Relaxed structures from a DFT study of these cases:
- the reaction La(hfac)* + Hhfac(g) → La(hfac)2* + H* (on O) at a top La atom (originally bonded to 6 O) on bare hexagonal La2O3(0001)
- a top La atom (originally bonded to 6 O) carrying 1 hfac (the surface has 1 H on its O atoms) on bare hexagonal La2O3(0001)
- a top La atom (originally bonded to 6 O) carrying 2 hfac (the surface has 2 H on its O atoms) on bare hexagonal La2O3(0001)

They can include metastable forms and reference structures, such as a clean host or a free molecule. Learned potentials proposed many of the starting structures, and made any amorphous part.

A slab (C10F12H4La36O58), relaxed in r2SCAN+rVV10 with the first 45 atoms held:
120
Lattice="11.7859 0 0 -5.893 10.2069 0 0 0 30" pbc="T T F"
O 1.963 1.134 6
O 5.891 1.134 6
O 9.82 1.134 6
O -0.001 4.536 6
O 3.927 4.536 6
O 7.856 4.536 6
O -1.966 7.938 6
O 1.963 7.938 6
O 5.891 7.938 6
La -0.001 2.267 6.603
La 3.928 2.267 6.603
La 7.856 2.267 6.603
La -1.965 5.67 6.603
La 1.963 5.67 6.603
La 5.892 5.67 6.603
La -3.93 9.072 6.603
La -0.001 9.072 6.603
La 3.928 9.072 6.603
O 3.926 0 8.106
O 7.855 0 8.106
O 11.784 0 8.106
O 1.962 3.402 8.106
O 5.891 3.402 8.106
O 9.819 3.402 8.106
O -0.002 6.805 8.106
O 3.926 6.805 8.106
O 7.855 6.805 8.106
La 1.96 1.131 9.585
La 5.888 1.131 9.585
La 9.817 1.131 9.585
La -0.005 4.533 9.585
La 3.924 4.533 9.585
La 7.853 4.533 9.585
La -1.969 7.936 9.585
La 1.96 7.936 9.585
La 5.888 7.936 9.585
O -0.004 2.265 10.241
O 3.924 2.265 10.241
O 7.853 2.265 10.241
O -1.968 5.668 10.241
O 1.96 5.668 10.241
O 5.889 5.668 10.241
O -3.933 9.07 10.241
O -0.004 9.07 10.241
O 3.924 9.07 10.241
O 1.956 1.112 11.954
O 9.81 1.153 11.964
O 0.006 4.522 11.998
O 7.854 4.507 12.05
O 5.918 7.946 12.03
O -1.976 7.953 12.042
O 5.914 1.104 12.134
O 3.894 4.57 12.123
O 1.938 7.933 12.105
La 0.015 2.242 12.674
La 3.884 2.248 12.701
La 7.883 2.248 12.673
La -1.955 5.685 12.674
La 1.898 5.678 12.73
La 5.907 5.679 12.67
La -3.915 9.098 12.687
La 3.943 9.098 12.698
La -0.033 9.027 12.765
O 3.684 0.179 14.144
O -0.149 6.548 14.071
O 1.82 3.157 14.203
O 5.888 3.44 14.201
O 7.831 6.772 14.177
O 8.294 0.115 14.292
O 11.718 0.111 14.281
O -1.807 3.294 14.29
O 4.041 7.069 14.281
O 0.07 9.081 15.22
La -0.029 4.604 15.606
La 5.995 7.888 15.624
La 2.088 1.096 15.722
La 5.917 1.194 15.664
La 9.77 1.214 15.71
La 4.025 4.548 15.666
La 7.855 4.583 15.664
O 1.994 5.651 15.839
La -1.91 7.938 15.805
La 2.021 7.964 15.804
O -3.909 9.018 16.222
O 3.989 2.354 16.261
O 7.842 2.373 16.281
O -1.976 5.642 16.282
O 5.932 5.683 16.335
O 4.145 9.13 16.691
O 0.06 2.336 16.799
O 0.056 7.38 17.537
O -1.406 10.028 17.521
H 3.992 8.993 17.633
O 1.502 10.072 17.601
H 0.052 2.309 17.763
O 2.872 7.094 18.1
C 4.665 0.489 18.561
C 7.132 0.619 18.557
F 2.358 1.126 18.582
F 9.474 1.144 18.599
F 3.805 4.393 18.585
C 0.005 6.692 18.582
F -2.31 7.291 18.636
C 2.399 6.253 18.884
C 5.874 0.987 19.064
C 1.055 6.024 19.215
C 8.336 1.198 19.338
F -1.791 5.299 19.346
C -1.372 6.571 19.275
C 3.392 0.76 19.389
C 3.452 5.328 19.523
F 8.161 2.468 19.703
H 5.843 1.641 19.922
F 4.557 5.984 19.859
H 0.827 5.377 20.049
F -2.882 9.849 20.018
F 3.532 1.724 20.3
F 8.567 0.474 20.444
F -1.303 7.042 20.531
F 3.016 4.655 20.591

A slab (C10F12H4La36O58), relaxed in r2SCAN+rVV10 with the first 45 atoms held:
120
Lattice="11.7859 0 0 -5.893 10.2069 0 0 0 30" pbc="T T F"
O 1.963 1.134 6
O 5.891 1.134 6
O 9.82 1.134 6
O -0.001 4.536 6
O 3.927 4.536 6
O 7.856 4.536 6
O -1.966 7.938 6
O 1.963 7.938 6
O 5.891 7.938 6
La -0.001 2.267 6.603
La 3.928 2.267 6.603
La 7.856 2.267 6.603
La -1.965 5.67 6.603
La 1.963 5.67 6.603
La 5.892 5.67 6.603
La -3.93 9.072 6.603
La -0.001 9.072 6.603
La 3.928 9.072 6.603
O 3.926 0 8.106
O 7.855 0 8.106
O 11.784 0 8.106
O 1.962 3.402 8.106
O 5.891 3.402 8.106
O 9.819 3.402 8.106
O -0.002 6.805 8.106
O 3.926 6.805 8.106
O 7.855 6.805 8.106
La 1.96 1.131 9.585
La 5.888 1.131 9.585
La 9.817 1.131 9.585
La -0.005 4.533 9.585
La 3.924 4.533 9.585
La 7.853 4.533 9.585
La -1.969 7.936 9.585
La 1.96 7.936 9.585
La 5.888 7.936 9.585
O -0.004 2.265 10.241
O 3.924 2.265 10.241
O 7.853 2.265 10.241
O -1.968 5.668 10.241
O 1.96 5.668 10.241
O 5.889 5.668 10.241
O -3.933 9.07 10.241
O -0.004 9.07 10.241
O 3.924 9.07 10.241
O 1.957 1.109 11.951
O 9.811 1.156 11.965
O 0.008 4.523 12.002
O 5.922 7.947 12.023
O -1.979 7.954 12.036
O 5.917 1.105 12.135
O 7.85 4.503 12.05
O 3.892 4.573 12.13
O 1.938 7.93 12.118
La 0.019 2.242 12.673
La 3.882 2.247 12.702
La 7.883 2.246 12.673
La -1.961 5.685 12.671
La 1.897 5.675 12.742
La 5.907 5.685 12.672
La -3.916 9.097 12.687
La 3.948 9.098 12.698
La -0.039 9.028 12.765
O 3.69 0.174 14.14
O -0.182 6.555 14.075
O 1.829 3.135 14.193
O 5.887 3.44 14.211
O 7.829 6.768 14.178
O -0.062 0.115 14.283
O 8.306 0.11 14.297
O -1.801 3.302 14.294
O 4.072 7.083 14.279
O 0.082 9.084 15.222
La -0.037 4.611 15.603
La 6.003 7.884 15.636
La 2.091 1.096 15.717
La 5.922 1.193 15.67
La 9.781 1.216 15.71
La 4.038 4.543 15.668
La 7.857 4.581 15.668
O 2 5.656 15.759
La -1.9 7.936 15.804
La 2.036 7.973 15.792
O -3.899 9.018 16.22
O 3.992 2.35 16.266
O 7.85 2.369 16.281
O -1.977 5.64 16.295
O 5.938 5.678 16.345
O 4.153 9.135 16.697
O 0.069 2.343 16.799
O 0.081 7.357 17.521
O -1.389 10.014 17.527
H 3.992 9.01 17.639
O 1.518 10.064 17.615
H 0.061 2.316 17.762
O 2.902 7.04 18.057
C 4.677 0.49 18.558
C 7.143 0.635 18.551
F 2.362 1.101 18.583
F 9.486 1.157 18.595
F 3.821 4.349 18.581
C 0.032 6.678 18.571
F -2.278 7.294 18.641
C 2.426 6.219 18.86
C 5.882 1.007 19.049
C 1.082 6.007 19.203
C 8.341 1.238 19.322
C -1.341 6.569 19.274
C 3.403 0.754 19.388
F -1.767 5.3 19.352
C 3.475 5.297 19.509
F 8.166 2.519 19.645
F 4.583 5.951 19.836
H 5.847 1.678 19.894
H 0.854 5.372 20.047
F -2.854 9.844 20.028
F 3.536 1.728 20.29
F 8.562 0.55 20.454
F -1.26 7.042 20.529
F 3.037 4.638 20.585

A slab (C10F12H4La36O58), relaxed in r2SCAN+rVV10 with the first 45 atoms held:
120
Lattice="11.7859 0 0 -5.893 10.2069 0 0 0 30" pbc="T T F"
O 1.963 1.134 6
O 5.891 1.134 6
O 9.82 1.134 6
O -0.001 4.536 6
O 3.927 4.536 6
O 7.856 4.536 6
O -1.966 7.938 6
O 1.963 7.938 6
O 5.891 7.938 6
La -0.001 2.267 6.603
La 3.928 2.267 6.603
La 7.856 2.267 6.603
La -1.965 5.67 6.603
La 1.963 5.67 6.603
La 5.892 5.67 6.603
La -3.93 9.072 6.603
La -0.001 9.072 6.603
La 3.928 9.072 6.603
O 3.926 0 8.106
O 7.855 0 8.106
O 11.784 0 8.106
O 1.962 3.402 8.106
O 5.891 3.402 8.106
O 9.819 3.402 8.106
O -0.002 6.805 8.106
O 3.926 6.805 8.106
O 7.855 6.805 8.106
La 1.96 1.131 9.585
La 5.888 1.131 9.585
La 9.817 1.131 9.585
La -0.005 4.533 9.585
La 3.924 4.533 9.585
La 7.853 4.533 9.585
La -1.969 7.936 9.585
La 1.96 7.936 9.585
La 5.888 7.936 9.585
O -0.004 2.265 10.241
O 3.924 2.265 10.241
O 7.853 2.265 10.241
O -1.968 5.668 10.241
O 1.96 5.668 10.241
O 5.889 5.668 10.241
O -3.933 9.07 10.241
O -0.004 9.07 10.241
O 3.924 9.07 10.241
O 1.95 1.135 11.939
O 9.835 1.161 11.979
O 0.009 4.515 12.025
O 5.915 7.913 12.012
O -1.977 7.951 11.997
O 7.827 4.529 12.06
O 3.895 4.576 12.116
O 5.917 1.101 12.203
O 1.95 7.916 12.156
La 0.027 2.251 12.68
La 3.866 2.253 12.72
La 7.909 2.261 12.708
La -1.958 5.682 12.663
La 5.878 5.668 12.654
La -0.044 9.002 12.744
La -3.923 9.11 12.676
La 3.964 9.104 12.7
La 1.893 5.649 12.784
O 1.923 3.152 14.094
O -0.289 6.63 14.078
O 3.552 0.078 14.227
O -1.931 3.391 14.229
O 5.888 3.489 14.211
O 8.394 0.084 14.332
O -3.851 6.978 14.321
O 4.12 7.092 14.304
O -5.808 10.129 14.281
O 0.08 9.126 15.197
La -0.068 4.537 15.626
O 1.972 5.675 15.556
La 5.975 7.9 15.598
La 2.011 1.229 15.744
La 5.914 1.222 15.67
La 4.045 4.594 15.668
La 7.881 4.591 15.671
La -1.845 7.899 15.724
La 2.054 8.008 15.735
La 9.812 1.255 15.832
O 3.984 2.398 16.227
O 7.83 2.394 16.301
O 5.959 5.714 16.316
O 0.032 2.335 16.363
O -1.964 5.651 16.351
O 4.158 9.128 16.742
O -3.955 9.03 16.755
O 0.15 7.401 17.494
O 1.46 10.062 17.545
O -1.401 10.128 17.553
H 4.038 8.932 17.678
H -3.81 9.067 17.706
O 2.974 6.858 17.895
F 3.924 4.3 18.573
C 0.103 6.745 18.558
F -2.198 7.396 18.624
C 7.16 0.278 18.704
C 4.708 0.39 18.69
F 2.537 1.37 18.724
C 2.476 6.141 18.783
F 9.363 1.153 18.855
C 1.137 6.045 19.186
C 5.944 0.622 19.309
C -1.251 6.719 19.302
C 8.449 0.419 19.536
C 3.432 0.713 19.497
C 3.501 5.229 19.483
F -1.694 5.478 19.514
F 3.106 9.409 19.73
F 4.574 5.911 19.878
F -3.06 9.775 19.882
H 0.899 5.453 20.057
H 5.957 1.031 20.307
F 3.02 4.554 20.528
F -1.128 7.319 20.5
F 3.645 1.454 20.583
F 8.283 0.99 20.726

A slab (C10F12H4La36O58), relaxed in r2SCAN+rVV10 with the first 45 atoms held:
120
Lattice="11.7859 0 0 -5.893 10.2069 0 0 0 30" pbc="T T F"
O 1.963 1.134 6
O 5.891 1.134 6
O 9.82 1.134 6
O -0.001 4.536 6
O 3.927 4.536 6
O 7.856 4.536 6
O -1.966 7.938 6
O 1.963 7.938 6
O 5.891 7.938 6
La -0.001 2.267 6.603
La 3.928 2.267 6.603
La 7.856 2.267 6.603
La -1.965 5.67 6.603
La 1.963 5.67 6.603
La 5.892 5.67 6.603
La -3.93 9.072 6.603
La -0.001 9.072 6.603
La 3.928 9.072 6.603
O 3.926 0 8.106
O 7.855 0 8.106
O 11.784 0 8.106
O 1.962 3.402 8.106
O 5.891 3.402 8.106
O 9.819 3.402 8.106
O -0.002 6.805 8.106
O 3.926 6.805 8.106
O 7.855 6.805 8.106
La 1.96 1.131 9.585
La 5.888 1.131 9.585
La 9.817 1.131 9.585
La -0.005 4.533 9.585
La 3.924 4.533 9.585
La 7.853 4.533 9.585
La -1.969 7.936 9.585
La 1.96 7.936 9.585
La 5.888 7.936 9.585
O -0.004 2.265 10.241
O 3.924 2.265 10.241
O 7.853 2.265 10.241
O -1.968 5.668 10.241
O 1.96 5.668 10.241
O 5.889 5.668 10.241
O -3.933 9.07 10.241
O -0.004 9.07 10.241
O 3.924 9.07 10.241
O 1.955 1.114 11.956
O 9.812 1.153 11.963
O 0.003 4.521 11.996
O 7.857 4.509 12.05
O 5.915 7.945 12.036
O -1.974 7.952 12.045
O 5.912 1.104 12.134
O 3.896 4.569 12.118
O 1.938 7.935 12.095
La 0.012 2.243 12.674
La 3.885 2.249 12.701
La 7.883 2.249 12.674
La -1.952 5.684 12.676
La 1.899 5.679 12.725
La 5.908 5.675 12.668
La -3.915 9.098 12.686
La 3.938 9.099 12.698
La -0.029 9.027 12.764
O 3.677 0.18 14.147
O -0.127 6.543 14.071
O 1.821 3.178 14.206
O 5.892 3.438 14.195
O 7.83 6.777 14.177
O 8.286 0.121 14.286
O 11.713 0.11 14.281
O -1.812 3.29 14.287
O 4.013 7.057 14.284
O 0.064 9.081 15.22
La -0.028 4.604 15.608
La 5.99 7.892 15.612
La 2.087 1.097 15.724
La 5.914 1.197 15.659
La 9.763 1.214 15.711
La 4.011 4.554 15.666
La 7.848 4.585 15.662
La -1.918 7.943 15.807
La 2.009 7.96 15.816
O 1.985 5.65 15.901
O -3.918 9.02 16.225
O 3.984 2.359 16.257
O 7.838 2.376 16.28
O -1.979 5.647 16.272
O 5.924 5.688 16.325
O 4.139 9.126 16.686
O 0.056 2.332 16.798
O 0.036 7.399 17.55
O -1.415 10.04 17.516
H 3.991 8.98 17.628
O 1.494 10.082 17.593
H 0.052 2.305 17.761
O 2.847 7.136 18.135
C 4.658 0.493 18.561
C 7.126 0.62 18.556
F 2.347 1.117 18.582
F 9.469 1.137 18.601
F 3.798 4.436 18.596
C -0.017 6.707 18.592
F -2.335 7.293 18.631
C 2.377 6.283 18.906
C 5.868 0.983 19.068
C 1.033 6.042 19.228
C 8.331 1.194 19.339
F -1.811 5.304 19.341
C -1.397 6.577 19.275
C 3.385 0.765 19.39
C 3.433 5.359 19.54
F 8.158 2.464 19.704
H 5.839 1.63 19.932
F 4.531 6.02 19.89
F -2.879 9.86 20.033
H 0.804 5.387 20.057
F 3.522 1.741 20.289
F 8.559 0.469 20.445
F -1.341 7.046 20.533
F 2.996 4.671 20.599
